Relaxed structures: Pt(111) on BeO(11−20) (wurtzite structure)

The metal film is strained to fit the substrate, and the learned potential PET-MAD placed it. DFT then relaxed the substrate's upper half and the film's two nearest planes, with the rest of the film rigid.

The interface (28 Be, 28 O and 24 Pt atoms), relaxed in r2SCAN+rVV10:
80
Lattice="-4.6535 0 0 0 -8.7249 0 0 0 28.0881" pbc="T T F"
O -1.571 -8.158 5.5
O -3.082 -5.976 5.502
O -1.571 -3.795 5.5
O -3.082 -1.614 5.502
Be -1.718 -6.655 5.68
Be -2.934 -4.474 5.682
Be -1.718 -2.292 5.68
Be -2.934 -0.111 5.682
O -3.874 -8.192 6.801
Be -3.893 -6.544 6.768
O -0.779 -6.011 6.801
Be -0.759 -4.363 6.768
O -3.874 -3.829 6.801
Be -3.893 -2.181 6.768
O -0.779 -1.649 6.801
Be -0.759 0 6.768
O -1.545 -8.197 8.163
Be -1.554 -6.552 8.177
O -3.108 -6.016 8.164
Be -3.098 -4.371 8.178
O -1.545 -3.835 8.163
Be -1.554 -2.189 8.177
O -3.108 -1.654 8.164
Be -3.098 -0.008 8.178
O -3.878 -8.196 9.509
Be -3.878 -6.549 9.509
O -0.775 -6.015 9.509
Be -0.775 -4.368 9.509
O -3.878 -3.834 9.509
Be -3.878 -2.186 9.509
O -0.775 -1.653 9.509
Be -0.775 -0.005 9.509
O -3.101 -6.014 10.832
Be -3.098 -4.373 10.849
Be -1.556 -2.193 10.84
Be -3.097 -0.004 10.848
O -1.547 -8.195 10.853
Be -1.55 -6.543 10.856
O -1.545 -3.837 10.861
O -3.107 -1.656 10.859
O -3.88 -8.192 12.208
Be -3.873 -6.547 12.206
O -0.754 -6.014 12.222
Be -0.75 -4.378 12.233
O -3.879 -3.826 12.225
Be -3.905 -2.195 12.214
O -0.776 -1.642 12.203
Be -0.757 -0.006 12.204
O -3.028 -5.992 13.407
Be -3.008 -4.455 13.443
Be -1.654 -2.206 13.404
O -1.564 -8.201 13.484
Be -1.605 -6.615 13.482
O -1.587 -3.75 13.475
O -3.099 -1.594 13.483
Be -3.038 -0.02 13.456
Pt -1.199 -3.316 15.676
Pt -3.531 -1.774 15.654
Pt -1.177 -0.239 15.653
Pt -3.527 -7.548 15.807
Pt -1.173 -6.122 15.877
Pt -3.54 -4.681 15.854
Pt -0.491 -1.702 17.857
Pt -2.823 -3.122 18.009
Pt -2.817 -0.283 18.007
Pt -0.5 -7.573 18.07
Pt -2.828 -6.08 18.084
Pt -0.514 -4.565 18.079
Pt -2.111 -7.5 20.248
Pt -4.438 -6.046 20.248
Pt -2.111 -4.591 20.248
Pt -4.438 -3.137 20.248
Pt -2.111 -1.683 20.248
Pt -4.438 -0.229 20.248
Pt -3.662 -7.5 22.514
Pt -1.336 -6.046 22.514
Pt -3.662 -4.591 22.514
Pt -1.336 -3.137 22.514
Pt -3.662 -1.683 22.514
Pt -1.336 -0.229 22.514

The substrate's slab alone (28 Be and 28 O atoms), relaxed in r2SCAN+rVV10:
56
Lattice="-4.6535 0 0 0 -8.7249 0 0 0 28.0881" pbc="T T F"
O -1.571 -8.158 5.5
O -3.082 -5.976 5.502
O -1.571 -3.795 5.5
O -3.082 -1.614 5.502
Be -1.718 -6.655 5.68
Be -2.934 -4.474 5.682
Be -1.718 -2.292 5.68
Be -2.934 -0.111 5.682
O -3.874 -8.192 6.801
Be -3.893 -6.544 6.768
O -0.779 -6.011 6.801
Be -0.759 -4.363 6.768
O -3.874 -3.829 6.801
Be -3.893 -2.181 6.768
O -0.779 -1.649 6.801
Be -0.759 0 6.768
O -1.545 -8.197 8.163
Be -1.554 -6.552 8.177
O -3.108 -6.016 8.164
Be -3.098 -4.371 8.178
O -1.545 -3.835 8.163
Be -1.554 -2.189 8.177
O -3.108 -1.654 8.164
Be -3.098 -0.008 8.178
O -3.878 -8.196 9.509
Be -3.878 -6.549 9.509
O -0.775 -6.015 9.509
Be -0.775 -4.368 9.509
O -3.878 -3.834 9.509
Be -3.878 -2.186 9.509
O -0.775 -1.653 9.509
Be -0.775 -0.005 9.509
Be -1.555 -6.552 10.84
Be -3.099 -4.37 10.841
Be -1.555 -2.189 10.84
Be -3.099 -0.008 10.841
O -1.545 -8.198 10.855
O -3.108 -6.016 10.855
O -1.545 -3.835 10.855
O -3.108 -1.654 10.855
O -3.874 -8.192 12.217
Be -3.893 -6.544 12.25
O -0.779 -6.011 12.217
Be -0.76 -4.363 12.25
O -3.874 -3.83 12.217
Be -3.893 -2.182 12.25
O -0.779 -1.649 12.217
Be -0.76 -0.001 12.25
Be -1.719 -6.657 13.334
Be -2.933 -4.476 13.334
Be -1.719 -2.294 13.334
Be -2.933 -0.113 13.334
O -1.572 -8.159 13.517
O -3.082 -5.977 13.517
O -1.572 -3.796 13.517
O -3.082 -1.615 13.517

The strained film alone (24 Pt atoms), relaxed in r2SCAN+rVV10:
24
Lattice="-4.6535 0 0 0 -8.7249 0 0 0 28.0881" pbc="T T F"
Pt -3.054 -7.57 15.891
Pt -0.727 -6.116 15.891
Pt -3.054 -4.662 15.891
Pt -0.727 -3.208 15.891
Pt -3.054 -1.754 15.891
Pt -0.727 -0.299 15.891
Pt -0.049 -7.567 18.132
Pt -2.376 -6.113 18.132
Pt -0.049 -4.659 18.132
Pt -2.376 -3.205 18.132
Pt -0.049 -1.75 18.132
Pt -2.376 -0.296 18.132
Pt -1.663 -7.564 20.342
Pt -3.99 -6.11 20.342
Pt -1.663 -4.656 20.342
Pt -3.99 -3.201 20.342
Pt -1.663 -1.747 20.342
Pt -3.99 -0.293 20.342
Pt -3.214 -7.564 22.608
Pt -0.888 -6.11 22.608
Pt -3.214 -4.655 22.608
Pt -0.888 -3.201 22.608
Pt -3.214 -1.747 22.608
Pt -0.888 -0.293 22.608
